Relaxed point defects in Sr12Al14O33 (I-4)

Each is one defect in a periodic cell, named by the atoms that it adds and removes. Nearby atoms may have rearranged, and its site needn't be the most stable one. Unless it was free, the lattice is the bulk crystal's, which may come from another functional.

Mn in place of one Al atom (Al13MnO33Sr12, charge -1, atomic moments summing to 4.7 μB), loosely relaxed in r2SCAN:
59
Lattice="6.1724 -6.1724 6.1325 6.1724 6.1724 6.1325 -6.1724 -6.1724 6.1325" pbc="T T T"
O 2.58 -0.516 3.385
O -0.86 -2.297 3.452
Sr 0.01 -0.039 3.588
Sr 2.996 1.698 4.636
Al 3.263 -1.545 4.654
Mn 0.275 -2.891 4.911
O 2.309 -2.827 5.268
O 0.033 -0.845 5.862
O 3.71 -0.392 5.9
Al 6.142 -6.16 6.161
Sr -0.021 -6.073 6.278
O -0.578 -3.758 6.578
O -2.326 -6.922 6.889
O 2.182 -5.347 7.03
O 4.742 -6.643 7.091
O 2.619 1.854 7.098
O -4.934 -5.64 7.268
Al 3.327 0.263 7.5
Sr 4.844 3.171 7.488
Sr 7.455 -3.128 7.647
Sr 1.664 -3.008 7.604
Al -1.607 -3.075 7.777
Al 3.233 -6.349 7.948
Al -3.328 -5.97 7.92
O 7.317 -0.63 8.031
O 4.924 0.659 8.127
O 2.572 -7.961 8.266
O -2.727 -4.337 8.318
O 2.333 -0.736 8.49
O -0.521 -2.406 8.991
Al 6.163 0.016 9.203
O 3.66 -5.687 9.533
O 6.935 -3.803 9.953
O -1.46 -8.481 10.144
O 1.798 -3.527 10.159
O 5.473 -1.283 10.203
O 6.919 1.076 10.327
Al -0.037 -9.492 10.474
Al 0.181 -2.872 10.535
Al 3.058 -4.6 10.762
Sr 2.987 -1.295 10.754
Sr 3.389 -7.905 10.86
Al 5.902 -2.836 10.933
Sr 9.302 1.191 10.862
O -0.498 -10.994 11.264
O 1.056 -8.551 11.436
O -0.818 -4.003 11.377
O 4.304 -3.506 11.35
O 0.542 -1.409 11.443
Sr 0.007 -6.279 11.936
O 2.471 -5.679 12.014
O 6.625 -2.478 12.519
O 3.464 -7.967 13.411
Al 2.77 -6.348 13.633
Al 7.708 -3.051 13.791
Sr 4.4 -3.002 13.872
Sr 6.103 -6.222 14.201
O 3.75 -5.289 14.581
O 6.612 -3.75 14.955

Mn in place of one Al atom (Al13MnO33Sr12, charge +1, atomic moments summing to 2.8 μB), loosely relaxed in r2SCAN:
59
Lattice="6.1724 -6.1724 6.1325 6.1724 6.1724 6.1325 -6.1724 -6.1724 6.1325" pbc="T T T"
O 2.534 -0.483 3.359
O -0.894 -2.515 3.555
Al 3.138 -1.541 4.633
Sr 3.046 1.721 4.604
Mn 0.158 -2.889 4.925
O 2.02 -2.752 5.235
O -0.124 -1.254 5.569
O 3.665 -0.444 5.892
Al 6.174 -6.156 6.147
Sr 0.015 -6.106 6.317
O -0.474 -3.7 6.473
O 2.278 -5.335 6.938
O 2.617 1.841 7.092
O 4.88 -6.68 7.208
O -4.888 -5.612 7.217
Al 3.296 0.241 7.489
Sr 4.79 3.119 7.493
Sr 7.494 -3.068 7.682
Al -1.566 -3.047 7.704
Sr 1.731 -3.006 7.66
Al 3.279 -6.347 7.901
Al -3.287 -5.972 7.886
O 7.419 -0.504 8.145
O 4.91 0.624 8.106
O 2.617 -7.961 8.229
O -2.621 -4.359 8.241
O 2.329 -0.747 8.517
O -0.467 -2.491 8.943
Al 6.165 0.113 9.231
O 3.651 -5.7 9.508
Sr 6.148 -6.178 9.578
O 6.96 -3.844 9.939
O -1.729 -8.733 10.184
O 1.826 -3.527 10.184
O 5.599 -1.222 10.26
O 6.739 1.341 10.34
Al -0.148 -9.457 10.522
Al 0.207 -2.89 10.523
Sr 3.229 -7.875 10.806
Al 3.093 -4.604 10.756
Sr 3.081 -1.308 10.761
Sr 9.224 1.322 10.76
Al 5.965 -2.833 10.923
O -0.516 -11.068 11.171
O 0.531 -1.297 11.233
O 4.353 -3.498 11.287
O -0.8 -3.947 11.435
O 0.877 -8.471 11.505
O 2.525 -5.675 12.026
Sr 0.012 -6.194 12.055
O 6.643 -2.483 12.525
O 3.893 -0.785 13.027
O 3.461 -7.995 13.338
Al 2.866 -6.347 13.636
Sr 4.436 -3.069 13.812
Al 7.718 -3.055 13.792
O 3.868 -5.343 14.613
Sr 6.162 -6.175 14.986
O 6.634 -3.651 15.031

Mn in place of one Al atom (Al13MnO33Sr12, charge +3, atomic moments summing to 2.7 μB), loosely relaxed in r2SCAN:
59
Lattice="6.1724 -6.1724 6.1325 6.1724 6.1724 6.1325 -6.1724 -6.1724 6.1325" pbc="T T T"
O 2.512 -0.413 3.38
O -0.829 -2.476 3.735
Al 3.141 -1.485 4.594
Sr 3.008 1.784 4.627
Mn 0.162 -3.108 4.924
O 1.874 -2.708 5.068
O 5.327 2.291 5.294
O 0.228 -1.409 5.795
O 3.623 -0.486 5.934
Al 6.175 -6.151 6.146
O -0.671 -3.754 6.3
Sr 0.045 -6.202 6.42
O 2.303 -5.275 6.919
O -2.245 -6.944 6.955
O 2.639 1.856 7.126
O 4.905 -6.671 7.249
O -4.88 -5.616 7.212
Al 3.311 0.26 7.524
Sr 4.812 3.146 7.502
Sr 7.466 -3.051 7.666
Al -1.602 -3.023 7.693
Sr 1.847 -2.95 7.709
Al 3.29 -6.304 7.896
Al -3.278 -5.939 7.896
O 4.935 0.669 8.119
O 2.625 -7.929 8.201
O -2.644 -4.311 8.245
O 7.453 -0.486 8.193
O 2.364 -0.727 8.564
O -0.393 -2.522 8.836
Sr 0.039 0.037 8.91
Al 6.159 0.093 9.231
Sr 6.16 -6.099 9.528
O 3.655 -5.712 9.528
O 6.925 -3.825 9.917
O -1.83 -8.8 10.206
O 1.818 -3.515 10.173
O 5.619 -1.172 10.322
O 6.713 1.397 10.342
Al -0.201 -9.436 10.546
Al 0.195 -2.879 10.482
Sr 2.99 -7.877 10.735
Sr 9.293 1.281 10.735
Al 3.085 -4.585 10.753
Sr 3.068 -1.284 10.822
Al 5.95 -2.82 10.926
O -0.534 -11.049 11.197
O 0.491 -1.279 11.195
O 4.344 -3.483 11.291
O 0.767 -8.404 11.535
O 2.504 -5.658 12.021
Sr -0.003 -6.119 12.07
O 6.656 -2.509 12.524
O 3.508 -7.954 13.23
Al 2.878 -6.331 13.621
Sr 4.437 -3.084 13.805
Al 7.723 -3.049 13.807
O 3.907 -5.366 14.608
O 6.64 -3.593 15.073
